Relaxed structures: amorphous In31Ga27Si27Ge15 oxide

A learned potential made each cell by melting and quenching, and DFT then relaxed it at 0 K.

A cell of the glass, with its volume free (Ga10Ge6In12O65Si10), relaxed in r2SCAN+rVV10:
103
Lattice="10.963 0 0 0 10.963 0 0 0 10.963" pbc="T T T"
O 7.262 5.246 0.339
Ga 0.287 7.399 0.325
O 1.371 10.769 0.386
O 3.195 1.855 0.573
Ga 2.667 9.51 0.606
In 7.536 2.64 0.702
O 5.764 1.224 0.838
O 7.89 7.781 0.869
Si 6.996 9.094 1.106
Ga 1.51 1.533 1.225
O 10.467 8.745 1.185
O 5.256 3.649 1.298
O 0.669 5.989 1.338
O 8.958 1.352 1.384
Si 4.507 2.174 1.406
O 0.726 3.452 1.388
O 5.509 8.874 1.653
Ge 7.716 5.468 2.039
O 7.724 10.127 2.096
Si 1.332 4.844 2.204
O 2.935 4.847 2.222
O 3.042 9.061 2.299
O 7.818 3.718 2.536
Si 8.672 0.373 2.597
O 9.119 6.147 2.8
O 6.324 6.093 2.89
In 9.502 8.305 2.905
Si 4.519 9.047 2.94
O 4.232 2.122 2.993
O 1.622 1.311 3.111
In 4.718 4.609 3.252
O 9.933 10.535 3.259
O 0.731 4.766 3.733
O 4.854 10.464 3.662
O 7.983 1.074 3.921
O 4.831 7.961 4.09
Ge 2.883 2.024 4.214
O 7.809 8.586 4.244
Ga 7.686 2.892 4.273
Ga 6.562 7.155 4.54
O 10.685 7.536 4.506
In 0.372 0.21 4.592
O 6.016 3.478 4.682
In 9.854 5.465 4.715
O 3.262 3.67 4.768
O 1.469 9.554 4.99
O 4.963 5.718 5.076
O 9.149 3.464 5.241
Si 4.747 10.823 5.24
O 3.616 1 5.403
O 1.238 1.877 5.526
In 1.93 5.012 5.506
O 2.151 7.105 5.538
Si 0.88 8.149 5.473
In 7.877 10.283 5.487
O 8.032 6.186 5.571
O 6.161 0.234 5.882
Ge 5.17 4.237 6.166
In 4.089 7.537 6.182
O 4.11 9.686 6.224
O 9.852 10.486 6.184
O 0.133 5.326 6.405
O 6.171 7.618 6.534
O 0.226 8.332 7.002
O 4.781 2.805 7.113
Ga 9.164 2.983 7.072
O 3.748 5.257 7.079
Ge 7.227 6.329 7.156
O 7.793 1.849 7.298
Ge 1.251 1.998 7.288
O 6.432 4.776 7.32
O 1.985 3.571 7.503
Si 10.074 9.452 7.473
O 10.581 2.017 7.809
O 8.605 8.805 7.751
Ga 6.203 2.191 8.07
O 9.111 4.562 8.072
O 3.404 8.283 8.142
In 3.717 10.402 8.146
O 1.936 0.674 8.302
Si 2.986 4.539 8.357
In 10.924 5.676 8.395
O 5.371 0.649 8.757
O 2.162 5.942 8.805
O 7.538 6.468 8.914
O 10.497 10.073 8.917
O 3.786 3.904 9.55
Ge 3.136 7.265 9.521
Ga 8.122 4.687 9.613
Ga 0.616 0.302 9.702
O 6.756 3.284 9.712
O 0.622 4.283 9.756
O 10.212 7.021 9.79
In 8.459 8.192 9.771
O 4.568 6.759 10.325
O 3.93 10.004 10.3
Ga 5.509 10.933 10.438
In 5.258 4.86 10.542
O 1.968 8.039 10.613
O 6.948 9.754 10.553
O 0.242 1.823 10.67
Si 10.878 3.419 10.852
O 9.278 3.726 10.866

A cell of the glass, with its volume free (Ga10Ge5In12O63Si10), relaxed in r2SCAN+rVV10:
100
Lattice="10.7958 0 0 0 10.7958 0 0 0 10.7958" pbc="T T T"
Si 9.486 1.569 0.049
O 9.647 3.141 0.069
O 0.01 0.633 0.225
O 7.309 7.103 0.307
O 4.208 9.948 0.251
In 2.052 10.581 0.32
O 9.939 6.031 0.471
In 2.933 3.734 0.682
In 4.957 6.344 0.69
O 2.774 1.622 0.944
O 9.806 8.635 1.03
O 6.719 2.965 1.139
Ga 10.226 4.402 1.245
Ge 8.804 7.176 1.166
Ga 0.76 8.001 1.344
O 8.668 1 1.395
O 1.132 3.788 1.638
O 3.173 5.713 1.813
O 5.629 0.643 1.871
Ga 5.344 9.577 1.881
O 1.36 9.621 2.085
In 10.211 10.499 2.131
O 6.204 5.3 2.209
O 5.123 7.78 2.192
O 7.239 9.401 2.293
Ga 7.194 1.409 2.382
Si 5.985 3.733 2.415
O 4.425 3.338 2.454
O 0.797 6.653 2.528
In 3.829 1.323 2.666
O 8.447 6.933 2.853
O 9.771 4.243 3.094
Si 2.252 6.163 3.063
O 3.935 10.05 3.212
In 0.797 2.964 3.52
O 10.7 1.127 3.603
O 6.833 2.942 3.613
In 6.28 6.803 3.658
Si 7.762 9.659 3.781
O 2.88 7.388 3.927
O 9.386 9.52 3.902
Ga 9.319 5.788 4.028
O 7.487 0.462 4.107
O 2.617 2.041 4.172
O 1.904 4.985 4.219
Ge 2.963 9.075 4.293
O 6.879 8.751 4.848
O 5.062 5.734 4.998
O 7.75 6.018 5.061
O 1.581 9.775 5.12
O 10.584 6.183 5.281
In 10.476 10.723 5.268
O 5.228 1.232 5.619
In 7.184 2.027 5.571
Si 0.981 5.183 5.603
Ga 3.6 2.12 5.693
O 0.364 3.598 5.705
O 3.937 9.082 5.81
O 9.278 1.765 6.001
Si 5.038 4.884 6.317
Ga 7.677 7.342 6.302
In 5.705 10.055 6.319
O 9.132 8.412 6.448
O 3.893 3.73 6.494
O 6.502 4.093 6.683
O 2.385 1.31 6.821
Si 10.103 2.922 6.802
O 1.723 5.468 6.967
In 2.386 9.965 7.175
O 7.313 0.317 7.296
O 9.039 4.031 7.264
O 6.199 8.159 7.294
O 0.118 10.077 7.268
O 4.516 5.77 7.634
Si 9.98 8.824 7.732
Si 7.636 4.595 7.855
O 7.744 6.222 7.919
Ga 4.459 7.664 8.002
O 2.627 8.02 7.957
O 0.132 2.333 8.058
Ga 2.911 4.803 8.196
O 4.449 10.038 8.15
Ge 1.784 1.852 8.408
O 10.744 7.616 8.484
O 8.803 9.352 8.801
Si 7.872 10.746 8.776
O 2.052 0.273 9.097
O 2.587 3.211 9.129
O 7.211 3.951 9.225
Ge 1.538 7.318 9.172
In 7.079 7.835 9.267
O 8.618 1.157 9.504
O 5.214 1.65 9.504
O 2.202 5.793 9.633
O 5.051 7.495 9.734
O 6.681 10.077 9.717
Ge 4.989 10.742 9.687
Ga 5.952 3.161 10.241
O 4.636 4.457 10.509
O 1.662 8.367 10.571

A cell of the glass, with its volume free (Ga10Ge6In10O62Si10), relaxed in r2SCAN+rVV10:
98
Lattice="10.7704 0 0 0 10.7704 0 0 0 10.7704" pbc="T T T"
Si 4.96 1.641 0.106
Si 1.935 1.36 0.287
Si 3.753 7.303 0.262
Si 9.566 8.783 0.293
O 8.385 9.921 0.295
O 1.718 2.996 0.36
O 5.576 10.713 0.395
O 8.743 7.415 0.742
O 3.583 8.894 0.846
O 8.445 1.589 1.356
O 5.796 8.241 1.437
Si 4.968 9.608 1.427
In 5.309 4.423 1.522
O 3.796 6.107 1.497
O 10.492 9.377 1.51
O 9.524 4.285 1.6
O 1.925 0.706 1.768
O 5.25 2.097 1.757
O 7.04 5.575 1.873
O 1.04 5.671 2.034
Ga 7.331 7.504 1.958
Ga 9.029 10.659 2.078
In 1.701 9.424 2.26
Ga 9.243 2.577 2.72
Si 10.646 4.78 2.672
Ge 2.527 6.186 2.842
O 4.518 10.377 2.791
O 7.834 9.437 2.857
O 2.492 7.846 3.216
O 9.942 0.952 3.322
Ge 4.764 1.298 3.31
O 0.239 3.341 3.341
In 1.31 1.523 3.66
O 5.428 4.601 3.729
Ga 7.215 5.224 3.777
O 7.545 7.183 3.839
O 3.388 2.209 3.879
O 7.968 3.293 3.885
O 9.813 5.568 3.879
O 1.421 10.285 4.149
O 2.609 5.122 4.19
Si 8.284 8.649 4.234
O 9.863 8.649 4.23
O 5.988 1.355 4.552
In 4.08 4.246 5.3
O 0.755 7.059 5.275
Ga 0.552 9.128 5.282
Si 10.24 6.09 5.358
O 7.588 9.345 5.51
O 1.386 2.217 5.67
Ge 7.867 3.109 5.661
O 7.525 4.866 5.683
O 2.362 8.708 6.071
O 3.836 0.292 6.221
O 9.055 6.843 6.163
Ga 5.511 1.175 6.333
O 9.406 2.497 6.282
O 0.093 4.873 6.298
Ge 0.206 3.173 6.542
Ga 2.131 6.911 6.486
O 3.629 5.96 6.729
O 6.796 2.469 6.885
O 4.172 2.783 6.868
O 6.215 7.606 6.89
O 10.499 9.46 6.921
Ga 2.655 1.678 6.964
Si 6.931 9.094 6.953
Ga 7.423 6.08 7.137
Ge 3.189 9.714 7.217
O 6.118 10.452 7.366
O 5.856 5.283 7.811
O 2.058 0.15 7.939
O 1.196 2.754 8.019
Ga 4.759 6.849 8.04
O 1.093 7.068 8.048
In 9.765 7.752 8.011
O 4.024 8.624 8.242
O 7.927 8.977 8.234
O 8.469 6.224 8.623
In 10.731 10.697 8.56
O 8.867 0.878 8.812
In 5.919 3.56 8.815
O 2.05 4.997 9.29
In 7.156 10.554 9.444
Si 1.294 6.429 9.545
O 6.016 1.584 9.553
Ge 1.054 3.62 9.633
O 10.107 3.75 9.573
O 10.379 8.874 9.678
O 4.806 6.784 9.941
O 0.642 0.899 10.233
In 8.812 2.301 10.25
O 7.463 3.89 10.221
O 10.673 6.282 10.249
O 3.436 1.129 10.467
In 8.833 5.422 10.547
O 2.239 7.322 10.475
O 4.712 3.381 10.585

A cell of the glass, with its volume free (Ga10Ge5In12O63Si10), relaxed in r2SCAN+rVV10:
100
Lattice="10.8409 0 0 0 10.8409 0 0 0 10.8409" pbc="T T T"
O 0.368 8.469 0.209
O 3.893 10.546 0.185
O 2.116 5.728 0.387
O 9.264 4.886 0.486
In 0.041 6.421 0.616
O 6.852 0.615 1.037
Ge 0.451 1.706 1.082
O 2.076 2.682 1.106
O 5.373 8.768 1.087
O 9.471 1.272 1.285
O 6.646 3.99 1.387
Ga 5.947 2.208 1.476
Ga 5.329 5.366 1.501
Ga 1.13 9.401 1.555
Si 4.177 9.739 1.61
Ga 2.201 4.406 1.838
In 7.36 8.46 1.801
Ga 8.11 5.273 1.934
O 6.689 6.471 1.929
O 9.25 7.05 2.111
O 2.877 8.868 2.109
O 0.596 5.221 2.234
O 0.691 0.163 2.285
O 3.836 5.086 2.483
O 9.205 9.501 2.619
O 4.677 10.748 2.722
Ga 9.723 0.41 2.932
O 0.267 2.407 2.957
O 0.605 8.182 2.964
O 5.074 2.542 3.093
Si 9.834 8.111 3.248
O 8.665 4.82 3.598
O 6.787 8.943 3.659
O 2.178 3.655 3.843
O 2.739 1.046 3.87
Ge 4.505 1.141 4.035
Si 1.577 2.133 3.974
In 10.733 4.601 4.015
In 2.402 7.78 4.025
In 4.119 4.341 4.433
O 9.297 0.964 4.597
O 4.186 6.635 4.647
O 1.274 6.111 4.84
O 9.501 7.835 4.773
O 5.881 0.431 4.898
Si 6.371 9.744 4.942
O 0.857 1.91 5.42
O 2.015 9.267 5.38
O 9.677 3.513 5.527
In 7.904 4.792 5.518
Si 10.073 1.932 5.637
O 4.363 2.256 5.637
O 5.959 4.173 5.551
O 5.141 8.894 5.632
O 6.782 6.819 5.721
Si 5.209 7.28 5.759
O 7.626 9.721 6.028
Ga 8.342 7.881 6.207
O 3.064 4.566 6.307
Si 5.703 2.79 6.456
Ge 1.78 5.77 6.497
O 7.147 2.164 6.672
O 9.066 6.072 6.691
O 9.849 1.353 7.142
Ge 1.869 9.015 7.074
O 4.534 6.943 7.217
O 0.596 4.778 7.287
O 1.664 7.268 7.383
In 7.978 0.392 7.461
Ga 3.164 3.419 7.781
O 5.058 3.217 7.926
O 3.396 9.341 7.93
Ge 10.049 5.553 8.044
O 8.45 8.31 8.036
O 0.591 9.8 7.99
Si 4.219 8.023 8.399
O 2.359 1.923 8.476
In 0.413 1.035 8.718
O 9.365 4.104 8.688
O 2.803 4.776 8.918
O 5.685 8.492 8.932
O 6.868 0.562 9.16
O 7.111 5.663 9.156
Ga 7.259 7.437 9.24
O 10.338 6.689 9.347
O 9.431 0.109 9.444
In 9.972 8.888 9.413
O 3.391 7.325 9.592
In 6.131 3.932 9.685
Si 3.225 5.787 10.054
Si 9.327 3.67 10.236
O 7.955 2.794 10.252
In 5.903 10.079 10.31
In 3.115 1.575 10.445
O 10.674 2.777 10.456
Ga 8.228 0.96 10.631
O 4.692 5.326 10.623
O 7.882 8.616 10.602
O 1.203 0.575 10.66
O 4.946 2.487 10.749

A cell of the glass, with its volume free (Ga10Ge6In12O65Si10), relaxed in r2SCAN+rVV10:
103
Lattice="11.0821 0 0 0 11.0821 0 0 0 11.0821" pbc="T T T"
O 3.456 7.214 0.06
O 5.385 4.438 0.177
O 2.191 0.988 0.283
O 6.75 10.631 0.31
O 2.717 4.864 0.384
Si 5.648 0.648 0.594
O 11.014 2.252 0.665
In 8.479 6.692 0.745
O 6.253 2.166 0.884
O 1.045 9.198 1.045
Ge 9.72 3.42 1.079
O 8.365 4.606 1.05
In 1.721 3.251 1.212
Si 3.087 6.178 1.296
O 9.301 8.715 1.259
In 0.515 0.356 1.423
Si 5.243 3.381 1.413
O 4.56 0.144 1.66
O 3.777 2.791 1.689
O 0.033 4.547 1.686
O 6.782 7.602 1.671
O 1.661 6.685 1.89
In 7.535 9.606 1.905
O 4.308 5.895 2.28
Ga 3.332 1.083 2.643
O 8.962 2.704 2.629
O 9.702 6.392 2.695
Ga 1.671 8.813 2.759
O 7.648 0.331 2.901
O 1.644 1.994 2.884
O 5.838 3.741 2.901
Ge 0.335 6.006 2.913
O 3.464 8.436 2.864
Ga 5.809 6.671 2.955
O 10.337 0.479 3.148
O 1.908 10.658 3.069
Si 8.897 1.175 3.34
O 7.288 5.934 3.849
O 0.534 7.786 3.78
In 7.715 3.944 3.879
O 8.014 8.835 3.988
Ga 8.732 7.149 4.059
O 1.008 5.006 4.196
Si 4.185 8.844 4.226
O 4.156 1.562 4.262
O 5.215 10.154 4.258
Ga 4.784 3.259 4.461
O 5.365 7.71 4.501
In 0.912 0.869 4.55
O 3.604 4.562 4.699
O 8.673 1.738 4.873
Ga 6.625 9.185 5.072
Si 2.226 5.089 5.323
O 6.383 3.32 5.446
O 3.176 9.271 5.439
O 0.235 10.133 5.496
O 9.564 6.742 5.606
O 9.15 4.144 5.665
In 1.297 8.222 5.683
In 4.15 0.174 5.865
O 2.368 6.559 5.938
O 10.959 2.036 6.087
Si 9.448 2.54 6.084
O 2.228 0.908 6.183
O 1.819 4.097 6.56
Si 9.139 5.573 6.623
O 6.11 9.741 6.736
O 8.746 9.88 6.728
Ge 10.46 9.956 6.998
O 5.231 1.386 7.147
Ga 6.731 2.54 7.091
O 7.599 5.813 7.146
O 8.562 2.285 7.418
O 0.027 8.35 7.351
Ga 1.208 1.412 7.626
O 10.166 5.358 7.819
Ge 7.417 9.836 7.926
O 10.871 0.195 8.145
Si 1.871 4.096 8.175
O 5.173 6.513 8.535
O 0.872 2.918 8.65
Ge 6.892 6.65 8.554
O 2.836 1.009 8.73
Ga 4.497 2.169 8.67
O 6.131 3.191 8.725
O 3.433 3.706 8.679
O 7.539 8.29 8.744
In 0.124 6.801 8.811
O 7.599 0.154 8.892
O 1.813 5.567 8.889
In 9.383 0.958 9.548
In 3.985 5.452 9.779
O 0.868 8.56 9.768
O 7.573 5.892 9.978
Si 3.147 0.406 10.214
O 3.436 9.927 10.192
O 4.691 1.089 10.311
In 7.232 3.863 10.357
O 10.039 7.214 10.508
O 8.9 2.675 10.575
Ga 2.378 8.645 10.772
O 10.325 10.664 10.873
Ge 10.573 8.87 11.069

A cell of the glass, with its volume free (Ga10Ge5In12O63Si10), relaxed in r2SCAN+rVV10:
100
Lattice="10.7719 0 0 0 10.7719 0 0 0 10.7719" pbc="T T T"
O 0.751 1.905 0.104
Si 0.838 0.299 0.249
Ge 8.549 10.659 0.224
O 5.318 0.613 0.407
Ga 3.538 1.27 0.419
O 8.076 1.604 0.415
O 2.219 5.685 0.352
Ga 0.22 3.552 0.743
O 7.51 9.457 0.815
O 2.307 10.566 0.761
O 9.62 7.602 0.868
O 4.919 8.503 0.944
O 10.233 10.62 1.059
Ga 3.081 8.834 1.258
O 6.821 5.403 1.389
O 9.424 4.019 1.649
O 1.682 7.851 1.744
O 6.159 2.636 1.791
Ge 1.684 6.086 2.019
O 3.534 2.017 2.064
O 1.269 4.183 2.192
In 6.018 9.985 2.172
Si 9.647 7.363 2.433
In 8.155 2.571 2.566
Si 4.961 2.117 2.814
O 8.149 0.484 2.878
O 0.025 6.226 2.855
O 3.691 9.57 2.853
Si 7.131 5.599 2.958
O 8.32 6.684 3.074
Ga 9.965 10.697 3.089
O 9.918 8.757 3.2
Ga 10.434 4.233 3.299
O 2.811 5.88 3.384
O 1.068 0.27 3.496
O 5.562 0.785 3.511
O 10.121 2.306 3.451
O 7.394 4.214 3.755
O 5.881 6.32 3.774
O 4.672 3.325 3.878
Ge 2.405 9.99 3.936
Ga 3.045 4.179 4.147
O 6.75 9.092 4.052
O 1.633 8.546 4.672
In 7.474 0.252 4.945
Ge 6.11 7.675 4.855
O 9.634 10.64 4.968
O 10.159 4.448 5.088
In 0.345 1.802 5.219
O 1.921 3.214 5.199
O 3.253 10.752 5.25
In 2.858 6.976 5.329
In 10.388 8.736 5.304
O 4.536 8.229 5.528
In 5.774 3.867 5.605
O 3.895 5.162 5.635
O 6.837 2.021 5.794
O 9.54 6.952 5.808
Si 10.455 5.663 6.093
O 1.261 5.983 6.261
O 6.708 7.308 6.48
O 9.613 1.796 6.681
Si 2.785 10.611 6.788
O 1.505 0.811 6.922
O 7.281 10.033 6.856
O 7.183 4.533 7.01
O 4.418 3.054 7.086
In 2.639 4.145 7.14
O 2.432 9.084 7.311
In 5.423 9.157 7.253
O 10.358 9.383 7.339
In 7.835 2.546 7.536
O 4.203 0.105 7.588
O 9.881 5.185 7.631
Ga 7.713 6.171 7.613
Ga 8.577 9.355 7.957
O 0.947 3.248 8.053
In 10.682 1.168 8.294
Ga 4.66 1.786 8.332
Ga 0.993 8.899 8.423
O 2.863 5.677 8.521
O 8.573 7.603 8.472
Si 10.429 3.994 8.637
O 6.435 1.601 8.917
O 9.334 2.865 9.029
O 5.749 8.617 9.137
O 8.934 10.622 9.281
O 0.86 7.321 9.365
O 0.814 10.45 9.51
O 3.363 1.997 9.583
O 7.773 5.506 9.613
Si 2.299 6.511 9.729
In 9.594 6.576 9.971
O 3.275 7.862 10.007
O 10.745 4.753 10.058
O 5.323 6.248 10.248
Si 4.943 7.809 10.229
O 5.98 3.701 10.262
Si 6.501 5.189 10.593
Ge 6.377 2.028 10.733
